Relaxed surfaces of Ti2Ta2NbC5 (R3m)

Miller indices refer to the conventional cell with roughly a = 3.1 Å, c = 38.3 Å. A slab's termination, or an adsorbate's site, needn't be the most stable one. Unless it was free, the lattice is the bulk crystal's, which may come from another functional.

A (1 0 -1 10) slab with H added as an adsorbate (C40HNb8Ta16Ti16), relaxed in RPBE with the first 40 atoms held:
81
Lattice="6.296 0 0 0 15.7121 0 0 0 21.6465" pbc="T T F"
C 1.574 1.501 6.148
C 4.722 1.501 6.148
C 1.574 4.663 6.18
C 4.722 4.663 6.18
C 1.574 7.798 6.231
C 4.722 7.798 6.231
C 1.574 10.884 6.233
C 4.722 10.884 6.233
C 1.574 14.051 6.16
C 4.722 14.051 6.16
Ta 0 3.1 6.332
Ta 3.148 3.1 6.332
Ti 0 6.286 6.344
Ti 3.148 6.286 6.344
Ti 0 9.343 6.377
Ti 3.148 9.343 6.377
Nb 0 12.433 6.382
Nb 3.148 12.433 6.382
Ta 0 15.605 6.359
Ta 3.148 15.605 6.359
C 0 3.096 8.442
C 3.148 3.096 8.442
Ta 1.574 4.692 8.424
Ta 4.722 4.692 8.424
C 0 6.259 8.427
C 3.148 6.259 8.427
Ti 1.574 7.83 8.427
Ti 4.722 7.83 8.427
Ta 1.574 1.497 8.461
Ta 4.722 1.497 8.461
C 0 9.355 8.46
C 3.148 9.355 8.46
Ti 1.574 10.891 8.485
Ti 4.722 10.891 8.485
C 0 12.443 8.499
C 3.148 12.443 8.499
Nb 1.574 14.025 8.491
Nb 4.722 14.025 8.491
C 0 15.632 8.465
C 3.148 15.632 8.465
Ta 0 3.091 10.622
Ta 3.148 3.087 10.62
Ta 0 6.27 10.599
Ta 3.148 6.267 10.597
Ti 0 9.4 10.6
Ti 3.148 9.393 10.592
Ti 0 12.458 10.645
Ti 3.148 12.464 10.646
Nb 0 15.598 10.639
Nb 3.148 15.599 10.632
C 1.574 1.504 10.721
C 4.722 1.504 10.721
C 1.574 4.681 10.705
C 4.722 4.681 10.705
C 1.574 7.839 10.673
C 4.722 7.839 10.673
C 1.572 10.918 10.677
C 4.724 10.918 10.677
C 1.571 14.008 10.729
C 4.725 14.008 10.729
Ti 1.61 10.918 12.727
Ti 4.685 10.918 12.727
Nb 1.572 1.486 12.792
Nb 4.724 1.486 12.792
Ta 1.575 4.683 12.782
Ta 4.721 4.683 12.782
Ta 1.571 7.857 12.755
Ta 4.725 7.857 12.755
Ti 1.611 14.047 12.764
Ti 4.685 14.046 12.763
C 0 9.383 12.909
C 3.148 9.395 12.904
C 3.148 12.484 12.879
C 0 15.623 12.944
C 3.148 15.607 12.95
C 0 3.105 12.975
C 3.148 3.104 12.982
C 0 6.258 12.961
C 3.148 6.262 12.973
C 0 12.491 12.971
H 6.294 12.326 14.085

A (1 0 -1 10) slab with H added as an adsorbate (C40HNb8Ta16Ti16), relaxed in RPBE with the first 40 atoms held:
81
Lattice="6.296 0 0 0 15.7121 0 0 0 21.6465" pbc="T T F"
C 0 3.103 6.161
C 3.148 3.103 6.161
C 0 6.262 6.175
C 3.148 6.262 6.175
C 0 9.392 6.227
C 3.148 9.392 6.227
C 0 12.484 6.235
C 3.148 12.484 6.235
C 0 15.609 6.185
C 3.148 15.609 6.185
Nb 1.574 1.482 6.34
Nb 4.722 1.482 6.34
Ti 1.574 14.009 6.349
Ti 4.722 14.009 6.349
Ta 1.574 4.686 6.369
Ta 4.722 4.686 6.369
Ta 1.574 7.865 6.387
Ta 4.722 7.865 6.387
Ti 1.574 10.951 6.379
Ti 4.722 10.951 6.379
Ti 0 12.468 8.438
Ti 3.148 12.468 8.438
C 1.574 14.02 8.424
C 4.722 14.02 8.424
Nb 0 15.602 8.432
Nb 3.148 15.602 8.432
C 1.574 1.497 8.457
C 4.722 1.497 8.457
Ta 0 3.074 8.461
Ta 3.148 3.074 8.461
C 1.574 4.673 8.481
C 4.722 4.673 8.481
Ta 0 6.269 8.499
Ta 3.148 6.269 8.499
C 1.574 7.836 8.496
C 4.722 7.836 8.496
Ti 0 9.406 8.495
Ti 3.148 9.406 8.495
C 1.574 10.932 8.462
C 4.722 10.932 8.462
Ta 1.574 1.482 10.61
Ta 4.722 1.486 10.609
Ta 1.574 4.701 10.65
Ta 4.722 4.701 10.642
Ti 1.574 10.896 10.615
Ti 4.722 10.903 10.607
Nb 1.574 14.018 10.614
Nb 4.722 14.021 10.612
C 0 3.082 10.737
C 3.148 3.082 10.737
C 0.003 6.272 10.723
C 3.145 6.272 10.723
Ti 1.574 7.835 10.656
Ti 4.722 7.828 10.653
C 0.002 9.37 10.68
C 3.146 9.37 10.68
C 0 12.442 10.672
C 3.148 12.442 10.672
C 0 15.621 10.738
C 3.148 15.621 10.738
Ti 3.183 9.372 12.729
Ti 6.261 9.372 12.729
Ta 0.002 3.094 12.804
Ta 3.146 3.094 12.804
Ti 3.186 6.246 12.766
Ti 6.258 6.246 12.766
Nb 0.003 12.441 12.762
Nb 3.145 12.441 12.762
Ta 3.149 15.61 12.802
Ta 6.295 15.61 12.802
C 1.574 4.652 12.945
C 4.722 7.794 12.882
C 1.574 10.893 12.902
C 4.722 10.879 12.9
C 1.574 1.499 12.997
C 4.722 1.5 13.001
C 4.722 4.666 12.952
C 1.574 7.788 12.969
C 4.722 14.049 12.994
C 1.574 14.051 12.981
H 1.574 8.007 14.073

A (1 0 -1 10) slab with Cl added as an adsorbate (C40ClNb8Ta16Ti16), relaxed in RPBE with the first 40 atoms held:
81
Lattice="6.296 0 0 0 15.7121 0 0 0 21.6465" pbc="T T F"
C 1.574 1.501 6.148
C 4.722 1.501 6.148
C 1.574 4.663 6.18
C 4.722 4.663 6.18
C 1.574 7.798 6.231
C 4.722 7.798 6.231
C 1.574 10.884 6.233
C 4.722 10.884 6.233
C 1.574 14.051 6.16
C 4.722 14.051 6.16
Ta 0 3.1 6.332
Ta 3.148 3.1 6.332
Ti 0 6.286 6.344
Ti 3.148 6.286 6.344
Ti 0 9.343 6.377
Ti 3.148 9.343 6.377
Nb 0 12.433 6.382
Nb 3.148 12.433 6.382
Ta 0 15.605 6.359
Ta 3.148 15.605 6.359
C 0 3.096 8.442
C 3.148 3.096 8.442
Ta 1.574 4.692 8.424
Ta 4.722 4.692 8.424
C 0 6.259 8.427
C 3.148 6.259 8.427
Ti 1.574 7.83 8.427
Ti 4.722 7.83 8.427
Ta 1.574 1.497 8.461
Ta 4.722 1.497 8.461
C 0 9.355 8.46
C 3.148 9.355 8.46
Ti 1.574 10.891 8.485
Ti 4.722 10.891 8.485
C 0 12.443 8.499
C 3.148 12.443 8.499
Nb 1.574 14.025 8.491
Nb 4.722 14.025 8.491
C 0 15.632 8.465
C 3.148 15.632 8.465
Ta 3.181 3.112 10.639
Ta 6.263 3.112 10.64
Ta 3.171 6.243 10.611
Ta 6.273 6.243 10.611
Ti 3.151 9.408 10.6
Ti 6.293 9.408 10.6
Ti 3.15 12.464 10.65
Ti 6.294 12.464 10.65
Nb 3.156 15.588 10.64
Nb 6.288 15.588 10.64
C 1.574 1.509 10.718
C 4.722 1.5 10.726
C 1.574 4.675 10.708
C 4.722 4.682 10.733
C 1.574 7.835 10.668
C 4.722 7.839 10.676
C 1.574 10.919 10.669
C 4.722 10.918 10.672
C 1.574 14.012 10.719
C 4.722 14.005 10.724
Ta 1.574 7.865 12.739
Ti 1.574 10.952 12.746
Ti 4.722 10.953 12.749
Nb 1.574 1.472 12.78
Nb 4.722 1.465 12.802
Ta 1.574 4.682 12.789
Ta 4.722 7.873 12.76
Ti 1.574 14.007 12.777
Ti 4.722 14.006 12.781
C 0.012 3.088 12.939
C 3.136 3.087 12.939
C 0.011 6.272 12.935
C 3.137 6.272 12.935
C 0 9.394 12.9
C 3.148 9.394 12.9
C 0 12.478 12.888
C 3.148 12.478 12.888
C 0 15.6 12.94
C 3.148 15.6 12.94
Ta 4.722 4.684 13.03
Cl 4.724 4.669 15.453
